Relaxed structures: P63/mmc Ta3AlC2(0001) on Cmc21 SrBi2Ta2O9(110)

8 cells of Ta3AlC2(0001) on 1 of SrBi2Ta2O9(110), with [1-100] along [001]; the film is strained by +3.4% and +2.9% in the plane and −3.0% along its normal. The learned potential PET-MAD placed the film on the substrate, for up to three pairs of terminations. DFT then relaxed up to 6 Å on each side of the interface, with the rest of the substrate held and the rest of the film rigid, and the same atoms of each slab alone.

The interface (16 Al, 16 Bi, 32 C, 72 O, 8 Sr and 64 Ta atoms), relaxed in r2SCAN+rVV10:
208
Lattice="5.518 0 0 0 12.6828 0 0 0 53.76" pbc="T T F"
O 4.384 2.935 7.052
O 4.402 6.857 8.027
Bi 5.144 12.446 7.954
O 2.932 0.794 8.181
O 2.576 4.728 8.205
Ta 3.066 2.692 8.271
Sr 0.105 4.697 8.321
O 3.942 10.881 8.683
O 1.067 10.964 8.695
Ta 3.025 6.511 9.16
O 1.325 2.687 9.477
O 4.146 2.891 9.759
O 2.636 8.227 9.814
Bi 5.328 9.42 9.76
O 5.325 0.382 9.956
Bi 2.518 11.798 10.051
O 1.29 5.866 10.24
O 4.091 5.793 10.518
Ta 0.131 2.049 10.874
O 1.242 10.315 11.305
O 4.011 10.302 11.351
Sr 2.751 3.953 11.455
O 0.146 3.862 11.665
Ta 0.133 6.027 11.779
O 0.121 7.863 11.883
O 1.548 1.545 12.094
Bi 2.526 8.796 12.173
O 4.291 1.6 12.295
O 1.605 5.697 13.032
Bi 5.305 11.14 13.123
O 4.364 5.646 13.262
O 2.911 12.071 13.52
Ta 2.833 1.266 13.59
O 2.891 3.369 13.817
Sr 0.034 3.321 14.03
O 1.296 9.641 13.979
O 4.055 9.617 14.085
Ta 2.833 5.368 14.507
O 1.41 1.364 14.933
O 4.169 1.327 15.098
O 2.911 7.098 15.243
Bi 5.305 8.108 15.28
Bi 2.546 10.609 15.497
O 0.152 11.62 15.535
O 1.41 4.707 15.68
O 4.169 4.671 15.845
Ta 0.073 0.667 16.271
Sr 2.792 2.714 16.747
O 1.296 9.101 16.693
O 4.055 9.077 16.799
O 0.132 2.666 16.961
Ta 0.073 4.769 17.187
O 0.152 6.647 17.258
O 1.605 0.389 17.515
O 4.364 0.338 17.746
Bi 2.546 7.578 17.654
O 1.605 4.49 18.432
Bi 5.305 9.933 18.523
O 4.364 4.439 18.662
O 2.911 10.864 18.92
Ta 2.833 0.059 18.99
O 2.891 2.162 19.217
Sr 0.034 2.114 19.43
O 1.296 8.434 19.378
O 4.055 8.41 19.485
Ta 2.833 4.161 19.907
O 1.41 0.157 20.333
O 4.169 0.12 20.497
O 2.911 5.891 20.643
Bi 5.305 6.901 20.68
Bi 2.546 9.402 20.897
O 0.152 10.413 20.935
O 1.41 3.501 21.08
O 4.169 3.464 21.245
Ta 0.073 12.143 21.67
Sr 2.792 1.507 22.147
O 1.296 7.894 22.093
O 4.055 7.87 22.199
O 0.132 1.459 22.361
Ta 0.073 3.562 22.587
O 0.152 5.44 22.658
O 1.605 11.865 22.915
Bi 2.546 6.371 23.054
O 4.364 11.813 23.146
O 1.627 3.326 23.82
Bi 5.343 8.751 23.842
O 4.363 3.021 23.961
O 2.969 9.698 24.24
Ta 2.848 11.566 24.4
O 2.776 0.939 24.627
Sr 0.066 0.905 24.792
O 1.262 7.317 24.843
O 4.008 7.294 24.796
Ta 2.837 2.938 25.277
O 3.378 4.683 25.728
O 1.343 11.458 25.787
O 4.109 11.718 25.939
Bi 5.116 6.046 26.229
Bi 2.714 8.504 26.229
O 4.987 9.236 26.317
O 1.415 2.412 26.462
O 4.188 2.133 26.621
Ta 0.008 10.83 27.127
Sr 2.706 0.31 27.439
O 3.626 6.983 27.481
O 0.342 0.118 27.974
Bi 2.273 5.178 28.031
Ta 5.42 2.102 28.085
O 0.721 6.781 28.435
O 1.136 10.003 28.366
O 0.287 3.935 28.533
O 1.717 1.895 29.179
Ta 0.813 9.861 30.318
Ta 0.787 0.337 30.351
Ta 3.533 1.867 30.403
Ta 0.83 6.679 30.352
Ta 3.59 8.224 30.442
Ta 0.813 3.433 30.49
Ta 3.598 11.387 30.472
Ta 3.516 5.012 30.595
C 1.723 11.375 31.541
C 4.493 0.29 31.581
C 4.494 3.407 31.62
C 1.711 5.057 31.65
C 4.494 6.66 31.557
C 1.74 8.24 31.55
C 4.49 9.779 31.577
C 1.669 1.848 31.716
Ta 2.625 0.259 32.888
Ta 5.372 1.848 32.942
Ta 5.407 5.051 32.933
Ta 2.639 6.655 32.933
Ta 5.416 8.229 32.869
Ta 2.622 9.797 32.889
Ta 5.412 11.383 32.891
Ta 2.649 3.431 32.969
C 0.804 0.269 34.205
C 3.537 1.843 34.212
C 0.792 3.453 34.216
C 3.557 5.05 34.217
C 0.805 6.639 34.214
C 3.567 8.233 34.198
C 0.806 9.799 34.198
C 3.569 11.375 34.195
Ta 4.486 0.286 35.394
Ta 1.727 1.871 35.394
Ta 4.486 3.456 35.394
Ta 1.727 5.042 35.394
Ta 4.486 6.627 35.394
Ta 1.727 8.212 35.394
Ta 4.486 9.798 35.394
Ta 1.727 11.383 35.394
Al 2.647 0.284 37.571
Al 5.406 1.869 37.571
Al 2.647 3.455 37.571
Al 5.406 5.04 37.571
Al 2.647 6.625 37.571
Al 5.406 8.211 37.571
Al 2.647 9.796 37.571
Al 5.406 11.381 37.571
Ta 4.484 0.283 39.751
Ta 1.725 1.868 39.751
Ta 4.484 3.454 39.751
Ta 1.725 5.039 39.751
Ta 4.484 6.624 39.751
Ta 1.725 8.21 39.751
Ta 4.484 9.795 39.751
Ta 1.725 11.38 39.751
C 0.804 0.283 40.938
C 3.563 1.868 40.938
C 0.804 3.453 40.938
C 3.563 5.039 40.938
C 0.804 6.624 40.938
C 3.563 8.21 40.938
C 0.804 9.795 40.938
C 3.563 11.38 40.938
Ta 2.642 0.283 42.22
Ta 5.401 1.868 42.22
Ta 2.642 3.453 42.22
Ta 5.401 5.039 42.22
Ta 2.642 6.624 42.22
Ta 5.401 8.209 42.22
Ta 2.642 9.795 42.22
Ta 5.401 11.38 42.22
C 4.482 0.282 43.508
C 1.723 1.867 43.508
C 4.482 3.453 43.508
C 1.723 5.038 43.508
C 4.482 6.623 43.508
C 1.723 8.209 43.508
C 4.482 9.794 43.508
C 1.723 11.379 43.508
Ta 0.803 0.283 44.691
Ta 3.562 1.868 44.691
Ta 0.803 3.454 44.691
Ta 3.562 5.039 44.691
Ta 0.803 6.624 44.691
Ta 3.562 8.21 44.691
Ta 0.803 9.795 44.691
Ta 3.562 11.38 44.691
Al 2.629 0.282 46.837
Al 5.388 1.867 46.837
Al 2.629 3.453 46.837
Al 5.388 5.038 46.837
Al 2.629 6.623 46.837
Al 5.388 8.209 46.837
Al 2.629 9.794 46.837
Al 5.388 11.379 46.837

The strained slab of P63/mmc Ta3AlC2(0001) alone (16 Al, 32 C and 48 Ta atoms), relaxed in r2SCAN+rVV10:
96
Lattice="5.518 0 0 0 12.6828 0 0 0 30.24" pbc="T T F"
Ta 0.832 0.431 6.98
Ta 3.591 2.016 6.98
Ta 0.832 3.602 6.98
Ta 3.591 5.187 6.98
Ta 0.832 6.772 6.98
Ta 3.591 8.358 6.98
Ta 0.832 9.943 6.98
Ta 3.591 11.528 6.98
C 4.513 0.431 8.073
C 1.754 2.016 8.073
C 4.513 3.602 8.073
C 1.754 5.187 8.073
C 4.513 6.772 8.073
C 1.754 8.358 8.073
C 4.513 9.943 8.073
C 1.754 11.528 8.073
Ta 2.676 0.431 9.4
Ta 5.435 2.016 9.4
Ta 2.676 3.602 9.4
Ta 5.436 5.187 9.4
Ta 2.676 6.772 9.4
Ta 5.435 8.357 9.4
Ta 2.676 9.943 9.4
Ta 5.435 11.528 9.401
C 0.836 0.431 10.7
C 3.594 2.016 10.7
C 0.836 3.602 10.7
C 3.595 5.187 10.7
C 0.836 6.772 10.7
C 3.595 8.358 10.7
C 0.836 9.943 10.7
C 3.595 11.528 10.7
Ta 4.513 0.431 11.861
Ta 1.754 2.017 11.861
Ta 4.513 3.602 11.861
Ta 1.754 5.187 11.861
Ta 4.513 6.772 11.861
Ta 1.754 8.358 11.861
Ta 4.513 9.943 11.861
Ta 1.754 11.528 11.861
Al 2.673 0.429 14.038
Al 5.433 2.015 14.038
Al 2.673 3.6 14.038
Al 5.433 5.186 14.038
Al 2.673 6.771 14.038
Al 5.433 8.356 14.038
Al 2.673 9.941 14.038
Al 5.433 11.527 14.038
Ta 4.511 0.428 16.219
Ta 1.752 2.014 16.219
Ta 4.511 3.599 16.219
Ta 1.752 5.184 16.219
Ta 4.511 6.77 16.219
Ta 1.752 8.355 16.219
Ta 4.511 9.94 16.219
Ta 1.752 11.526 16.219
C 0.83 0.428 17.405
C 3.589 2.014 17.405
C 0.83 3.599 17.405
C 3.589 5.184 17.405
C 0.83 6.77 17.405
C 3.589 8.355 17.405
C 0.83 9.94 17.405
C 3.589 11.526 17.405
Ta 2.669 0.428 18.687
Ta 5.428 2.013 18.687
Ta 2.669 3.599 18.687
Ta 5.428 5.184 18.687
Ta 2.669 6.769 18.687
Ta 5.428 8.355 18.687
Ta 2.669 9.94 18.687
Ta 5.428 11.526 18.687
C 4.508 0.427 19.975
C 1.75 2.013 19.975
C 4.508 3.598 19.975
C 1.75 5.183 19.975
C 4.508 6.769 19.975
C 1.75 8.354 19.975
C 4.508 9.939 19.975
C 1.75 11.525 19.975
Ta 0.83 0.428 21.158
Ta 3.589 2.014 21.158
Ta 0.83 3.599 21.158
Ta 3.589 5.185 21.158
Ta 0.83 6.77 21.158
Ta 3.589 8.355 21.158
Ta 0.83 9.941 21.158
Ta 3.589 11.526 21.158
Al 2.655 0.427 23.304
Al 5.415 2.013 23.304
Al 2.655 3.598 23.304
Al 5.415 5.183 23.304
Al 2.655 6.769 23.304
Al 5.415 8.354 23.304
Al 2.655 9.939 23.304
Al 5.415 11.525 23.304

The interface (16 Al, 16 Bi, 32 C, 72 O, 8 Sr and 64 Ta atoms), relaxed in r2SCAN+rVV10:
208
Lattice="5.518 0 0 0 12.6828 0 0 0 53.76" pbc="T T F"
O 1.288 2.88 6.895
O 1.29 6.803 7.731
Bi 5.273 12.46 7.747
O 3.264 0.934 7.794
Ta 2.679 2.717 8.042
O 3.148 4.703 7.968
Sr 0.076 4.666 8.16
O 1.182 10.9 8.51
O 4.048 10.924 8.514
Ta 2.616 6.498 8.918
O 4.353 2.807 9.43
O 1.596 2.759 9.555
O 2.967 8.201 9.61
Bi 5.343 9.416 9.568
O 0.129 0.379 9.742
Bi 2.545 11.751 9.9
O 1.507 5.699 10.176
O 4.311 5.867 10.151
Ta 0.049 2.052 10.697
O 1.322 10.308 11.12
O 4.072 10.301 11.178
Sr 2.893 3.949 11.276
O 0.139 3.878 11.511
Ta 0.047 5.983 11.594
O 0.293 7.828 11.638
O 1.54 1.565 11.995
Bi 2.533 8.765 12.029
O 4.296 1.582 12.075
O 1.605 5.697 12.858
Bi 5.305 11.14 12.949
O 4.364 5.646 13.088
O 2.911 12.071 13.346
Ta 2.833 1.266 13.416
O 2.891 3.369 13.643
O 1.296 9.641 13.805
Sr 0.034 3.321 13.857
O 4.055 9.617 13.911
Ta 2.833 5.368 14.333
O 1.41 1.364 14.759
O 4.169 1.327 14.924
O 2.911 7.098 15.069
Bi 5.305 8.108 15.106
Bi 2.546 10.609 15.323
O 0.152 11.62 15.361
O 1.41 4.707 15.506
O 4.169 4.671 15.671
Ta 0.073 0.667 16.096
O 1.296 9.101 16.519
Sr 2.792 2.714 16.573
O 4.055 9.077 16.625
O 0.132 2.666 16.787
Ta 0.073 4.769 17.013
O 0.152 6.647 17.084
O 1.605 0.389 17.341
Bi 2.546 7.578 17.48
O 4.364 0.338 17.572
O 1.605 4.49 18.258
Bi 5.305 9.933 18.349
O 4.364 4.439 18.488
O 2.911 10.864 18.745
Ta 2.833 0.059 18.816
O 2.891 2.162 19.043
O 1.296 8.434 19.204
Sr 0.034 2.114 19.256
O 4.055 8.41 19.311
Ta 2.833 4.161 19.733
O 1.41 0.157 20.159
O 4.169 0.12 20.323
O 2.911 5.891 20.469
Bi 5.305 6.901 20.506
Bi 2.546 9.402 20.723
O 0.152 10.413 20.761
O 1.41 3.501 20.906
O 4.169 3.464 21.071
Ta 0.073 12.143 21.496
O 1.296 7.894 21.918
Sr 2.792 1.507 21.973
O 4.055 7.87 22.025
O 0.132 1.459 22.187
Ta 0.073 3.562 22.413
O 0.152 5.44 22.484
O 1.605 11.865 22.741
Bi 2.546 6.371 22.88
O 4.364 11.813 22.971
O 1.453 3.091 23.71
O 4.253 3.116 23.747
Bi 5.382 8.765 23.654
O 2.857 9.751 24.207
Ta 2.864 11.586 24.212
O 2.803 0.926 24.503
O 1.29 7.357 24.536
Sr 0.077 0.999 24.589
O 4.127 7.307 24.675
O 2.743 4.937 25.035
Ta 2.853 3.123 25.089
Bi 0.056 5.915 25.76
O 1.421 11.676 25.802
O 4.158 11.672 25.833
O 4.251 2.334 26.308
Bi 2.881 8.152 26.312
O 5.484 9.273 26.278
O 1.449 2.395 26.418
Ta 0.073 10.951 26.917
O 1.556 6.636 27.092
Sr 2.868 0.491 27.262
O 4.275 6.718 27.345
Ta 0.095 2.328 27.782
Bi 2.893 4.988 27.867
O 5.3 0.337 27.981
O 5.202 4.14 28.176
O 0.926 10.649 28.673
O 3.876 2.183 29.091
Ta 4.913 0.598 30.181
Ta 4.946 3.82 30.23
Ta 4.878 6.934 30.243
Ta 4.95 10.079 30.22
Ta 2.098 2.17 30.264
Ta 2.159 8.504 30.312
Ta 2.093 11.612 30.261
Ta 2.135 5.361 30.474
C 3.059 0.572 31.401
C 3.109 6.972 31.446
C 0.298 8.511 31.399
C 3.062 10.094 31.399
C 0.287 11.68 31.404
C 0.252 2.166 31.461
C 3.085 3.756 31.45
C 0.256 5.386 31.48
Ta 1.208 0.571 32.736
Ta 3.96 2.172 32.73
Ta 1.189 6.954 32.739
Ta 3.996 8.543 32.724
Ta 1.212 10.117 32.728
Ta 3.983 11.684 32.684
Ta 1.19 3.745 32.763
Ta 4.005 5.358 32.783
C 4.886 0.582 34.027
C 2.121 2.166 34.035
C 4.885 3.752 34.042
C 2.137 5.352 34.049
C 4.901 6.95 34.049
C 2.154 8.534 34.035
C 4.903 10.111 34.033
C 2.144 11.685 34.018
Ta 3.067 0.592 35.224
Ta 0.308 2.178 35.224
Ta 3.067 3.763 35.224
Ta 0.308 5.348 35.224
Ta 3.067 6.934 35.224
Ta 0.308 8.519 35.224
Ta 3.067 10.104 35.224
Ta 0.308 11.69 35.224
Al 1.228 0.591 37.401
Al 3.987 2.176 37.401
Al 1.228 3.761 37.401
Al 3.987 5.347 37.401
Al 1.228 6.932 37.401
Al 3.987 8.517 37.401
Al 1.228 10.103 37.401
Al 3.987 11.688 37.401
Ta 3.065 0.59 39.582
Ta 0.306 2.175 39.582
Ta 3.065 3.76 39.582
Ta 0.306 5.346 39.582
Ta 3.065 6.931 39.582
Ta 0.306 8.516 39.582
Ta 3.065 10.102 39.582
Ta 0.306 11.687 39.582
C 4.903 0.589 40.768
C 2.144 2.175 40.768
C 4.903 3.76 40.768
C 2.144 5.345 40.768
C 4.903 6.931 40.768
C 2.144 8.516 40.768
C 4.903 10.102 40.768
C 2.144 11.687 40.768
Ta 1.223 0.589 42.05
Ta 3.982 2.175 42.05
Ta 1.223 3.76 42.05
Ta 3.982 5.345 42.05
Ta 1.223 6.931 42.05
Ta 3.982 8.516 42.05
Ta 1.223 10.101 42.05
Ta 3.982 11.687 42.05
C 3.063 0.588 43.339
C 0.304 2.174 43.339
C 3.063 3.759 43.339
C 0.304 5.345 43.339
C 3.063 6.93 43.339
C 0.304 8.515 43.339
C 3.063 10.101 43.339
C 0.304 11.686 43.339
Ta 4.902 0.59 44.521
Ta 2.143 2.175 44.521
Ta 4.902 3.76 44.521
Ta 2.143 5.346 44.521
Ta 4.902 6.931 44.521
Ta 2.143 8.516 44.521
Ta 4.902 10.102 44.521
Ta 2.143 11.687 44.521
Al 1.21 0.589 46.667
Al 3.969 2.174 46.667
Al 1.21 3.759 46.667
Al 3.969 5.345 46.667
Al 1.21 6.93 46.667
Al 3.969 8.515 46.667
Al 1.21 10.101 46.667
Al 3.969 11.686 46.667

The interface (16 Al, 16 Bi, 32 C, 72 O, 8 Sr and 64 Ta atoms), relaxed in r2SCAN+rVV10:
208
Lattice="5.518 0 0 0 12.6828 0 0 0 53.76" pbc="T T F"
O 4.888 2.201 6.733
Bi 0.32 9.381 7.066
O 5.447 12.064 7.576
O 3.933 5.927 7.732
O 0.869 7.466 7.87
Ta 0.062 1.148 8.007
Sr 3.056 3.654 7.974
O 0.527 4.237 8.473
O 1.656 10.076 8.466
O 4.484 9.497 8.611
Ta 5.47 5.964 8.713
O 1.774 1.57 8.847
O 4.438 1.563 9.441
Bi 2.668 8.486 9.519
Bi 5.435 10.914 10.038
O 1.587 6.089 10.175
O 4.462 5.836 10.376
O 2.75 12.109 10.549
Ta 2.801 1.253 10.582
O 2.883 3.492 10.627
Sr 0.026 3.424 10.97
O 1.299 9.51 11.021
O 3.99 9.579 11.128
Ta 2.802 5.403 11.436
O 1.363 1.459 11.854
O 4.122 1.345 12.079
O 2.995 7.088 12.34
Bi 5.258 7.982 12.354
Bi 2.546 10.609 12.486
O 0.152 11.62 12.524
O 1.41 4.707 12.669
O 4.169 4.671 12.834
Ta 0.073 0.667 13.259
Sr 2.792 2.714 13.736
O 1.296 9.101 13.682
O 4.055 9.077 13.788
O 0.132 2.666 13.95
Ta 0.073 4.769 14.176
O 0.152 6.647 14.247
O 1.605 0.389 14.504
Bi 2.546 7.578 14.643
O 4.364 0.338 14.735
O 1.605 4.49 15.421
Bi 5.305 9.933 15.512
O 4.364 4.439 15.651
O 2.911 10.864 15.909
Ta 2.833 0.059 15.979
O 2.891 2.162 16.206
Sr 0.034 2.114 16.419
O 1.296 8.434 16.367
O 4.055 8.41 16.474
Ta 2.833 4.161 16.896
O 1.41 0.157 17.322
O 4.169 0.12 17.486
O 2.911 5.891 17.632
Bi 5.305 6.901 17.669
Bi 2.546 9.402 17.886
O 0.152 10.413 17.924
O 1.41 3.501 18.069
O 4.169 3.464 18.234
Ta 0.073 12.143 18.659
Sr 2.792 1.507 19.136
O 1.296 7.894 19.081
O 4.055 7.87 19.188
O 0.132 1.459 19.35
Ta 0.073 3.562 19.576
O 0.152 5.44 19.647
O 1.605 11.865 19.904
Bi 2.546 6.371 20.043
O 4.364 11.813 20.134
O 1.605 3.283 20.821
Bi 5.305 8.726 20.912
O 4.364 3.232 21.051
O 2.911 9.657 21.308
Ta 2.833 11.535 21.379
O 2.891 0.955 21.605
Sr 0.034 0.907 21.819
O 1.296 7.227 21.767
O 4.055 7.203 21.874
Ta 2.833 2.954 22.296
O 1.41 11.633 22.721
O 4.165 11.603 22.928
O 2.977 4.671 22.959
Bi 5.327 5.661 23.012
Bi 2.571 8.13 23.294
O 1.373 2.286 23.413
O 0.124 9.263 23.423
O 4.155 2.198 23.643
Ta 0.038 10.972 24.118
O 1.276 6.654 24.436
Sr 2.772 0.348 24.468
O 4.033 6.709 24.482
O 0.164 0.256 24.785
Ta 0.1 2.437 24.933
O 5.496 4.254 24.889
Bi 2.855 5.153 25.621
O 1.444 10.689 25.611
O 4.202 10.71 25.627
O 1.774 2.205 26.027
Bi 0.001 7.318 26.192
O 4.481 2.078 26.504
O 4.346 5.81 26.965
Ta 2.798 10.741 26.981
O 1.606 6.168 27.097
O 2.96 12.645 27.067
Sr 0.026 12.561 27.217
Ta 2.879 1.993 27.61
Bi 2.731 7.818 28.131
O 1.116 1.775 28.436
O 3.233 3.623 28.486
O 4.053 10.397 28.463
O 1.444 11.044 28.456
Ta 1.111 1.812 30.349
Ta 3.903 3.486 30.314
Ta 1.143 5.098 30.441
Ta 3.983 9.845 30.361
Ta 1.207 11.358 30.358
Ta 3.9 0.345 30.499
Ta 3.97 6.652 30.456
Ta 1.147 8.188 30.506
C 2.078 3.466 31.478
C 2.127 9.801 31.538
C 2.058 0.286 31.579
C 4.827 1.879 31.591
C 4.881 5.03 31.576
C 2.114 6.631 31.579
C 4.812 8.227 31.614
C 4.875 11.384 31.55
Ta 0.26 0.271 32.88
Ta 3 1.889 32.877
Ta 0.243 3.456 32.864
Ta 3.031 5.05 32.864
Ta 0.255 6.622 32.912
Ta 3.017 8.223 32.877
Ta 0.248 9.802 32.885
Ta 3.008 11.379 32.885
C 3.923 0.29 34.169
C 1.161 1.872 34.185
C 3.935 3.454 34.165
C 1.185 5.035 34.175
C 3.932 6.624 34.172
C 1.171 8.212 34.187
C 3.939 9.805 34.175
C 1.182 11.382 34.181
Ta 2.098 0.282 35.361
Ta 4.857 1.867 35.361
Ta 2.098 3.453 35.361
Ta 4.857 5.038 35.361
Ta 2.098 6.623 35.361
Ta 4.857 8.209 35.361
Ta 2.098 9.794 35.361
Ta 4.857 11.38 35.361
Al 0.259 0.28 37.538
Al 3.018 1.866 37.538
Al 0.259 3.451 37.538
Al 3.018 5.037 37.538
Al 0.259 6.622 37.538
Al 3.018 8.207 37.538
Al 0.259 9.793 37.538
Al 3.018 11.378 37.538
Ta 2.096 0.279 39.718
Ta 4.855 1.865 39.718
Ta 2.096 3.45 39.718
Ta 4.855 5.035 39.718
Ta 2.096 6.621 39.718
Ta 4.855 8.206 39.718
Ta 2.096 9.791 39.718
Ta 4.855 11.377 39.718
C 3.933 0.279 40.905
C 1.175 1.865 40.905
C 3.933 3.45 40.905
C 1.175 5.035 40.905
C 3.933 6.621 40.905
C 1.175 8.206 40.905
C 3.933 9.791 40.905
C 1.175 11.377 40.905
Ta 0.254 0.279 42.187
Ta 3.013 1.864 42.187
Ta 0.254 3.45 42.187
Ta 3.013 5.035 42.187
Ta 0.254 6.62 42.187
Ta 3.013 8.206 42.187
Ta 0.254 9.791 42.187
Ta 3.013 11.377 42.187
C 2.094 0.278 43.475
C 4.853 1.864 43.475
C 2.094 3.449 43.475
C 4.853 5.034 43.475
C 2.094 6.62 43.475
C 4.853 8.205 43.475
C 2.094 9.79 43.475
C 4.853 11.376 43.475
Ta 3.933 0.28 44.657
Ta 1.174 1.865 44.657
Ta 3.933 3.45 44.657
Ta 1.174 5.036 44.657
Ta 3.933 6.621 44.657
Ta 1.174 8.206 44.657
Ta 3.933 9.792 44.657
Ta 1.174 11.377 44.657
Al 0.241 0.278 46.804
Al 3 1.864 46.804
Al 0.241 3.449 46.804
Al 3 5.034 46.804
Al 0.241 6.62 46.804
Al 3 8.205 46.804
Al 0.241 9.79 46.804
Al 3 11.376 46.804
